Relaxed point defects in Ba2V2O7 (P-1)

Each is one defect in a periodic cell, named by the atoms that it adds and removes. Nearby atoms may have rearranged, and its site needn't be the most stable one. Unless it was free, the lattice is the bulk crystal's, which may come from another functional.

One O vacancy (Ba16O55V16), relaxed in HSE06:
87
Lattice="7.3153 -7.3887 0.0118 14.7763 0.0529 -0.0977 0.5061 2.1074 13.3875" pbc="T T T"
O 20.031 -6.588 0.095
O 12.599 -6.636 0.268
O 14.751 -2.22 0.535
O 17.717 -4.974 0.588
O 7.351 -2.22 0.633
O 10.34 -4.937 0.653
V 15.973 -1.168 1.028
V 8.628 -1.235 1.134
V 19.072 -5.634 1.285
V 11.646 -5.622 1.422
Ba 12.404 -1.752 1.789
Ba 4.979 -1.741 1.854
Ba 7.998 -4.602 1.982
Ba 15.473 -4.536 2.049
O 16.984 -2.056 2.032
O 0.526 0.019 1.974
O 8.051 0.039 1.999
O 5.242 -4.509 2.13
O 9.594 -2.178 2.138
O 12.618 -4.475 2.181
O 18.633 -6.711 2.477
O 11.118 -6.651 2.612
O 14.269 -2.505 3.879
O 6.864 -2.446 3.902
O 17.123 -4.09 4.369
O 7.555 -5.381 4.502
O 4.587 -1.231 4.547
O 14.957 -5.647 4.631
Ba 16.713 -1.322 4.625
Ba 9.265 -1.186 4.647
O 12.009 -1.238 4.583
Ba 19.706 -5.614 4.695
Ba 12.192 -5.678 4.903
V 13.322 -2.083 5.193
V 5.902 -2.042 5.202
V 16.264 -5.027 5.443
O 9.967 -3.788 5.523
V 8.756 -5.189 5.684
O 17.298 -6.286 5.872
O 2.498 0.871 5.896
O 5.426 -3.385 6.06
O 12.874 -3.412 6.08
O 14.338 -1.001 6.225
O 6.874 -0.911 6.208
O 15.826 -4.081 6.919
O 17.38 -1.747 7.305
O 12.764 1.088 7.313
O 8.335 -4.484 7.369
V 9.813 -3.333 7.376
O 9.473 -1.686 7.352
O 5.29 0.979 7.506
V 13.763 -0.205 7.749
V 6.496 -0.162 7.814
V 16.824 -3.105 8.066
Ba 10.397 0.443 8.47
Ba 6.04 -4.077 8.633
O 10.79 -3.964 8.642
Ba 2.832 0.6 8.553
O 7.711 0.663 8.599
Ba 13.461 -4.096 8.685
O 18.085 -4.021 8.688
O 12.849 -1.213 8.686
O 14.986 0.372 8.708
O 5.935 -1.295 8.881
O 15.837 -2.724 9.366
O 11.517 1.447 10.724
O 4.151 1.471 10.765
O 9.969 -0.728 11.098
O 17.388 -0.645 11.089
O 7.342 -5.209 11.219
O 5.686 -3.099 11.16
O 13.104 -3.111 11.2
Ba 14.576 -0.659 11.2
Ba 7.148 -0.545 11.323
O 14.737 -5.25 11.375
Ba 17.682 -3.457 11.429
Ba 10.425 -3.429 11.477
V 3.605 0.428 11.945
V 10.987 0.385 11.884
V 6.712 -3.989 12.135
V 14.093 -3.997 12.233
O 7.96 -2.933 12.567
O 12.292 -0.351 12.601
O 15.322 -2.956 12.699
O 4.905 -0.291 12.697
O 10.108 1.39 13.082
O 2.68 1.457 13.089
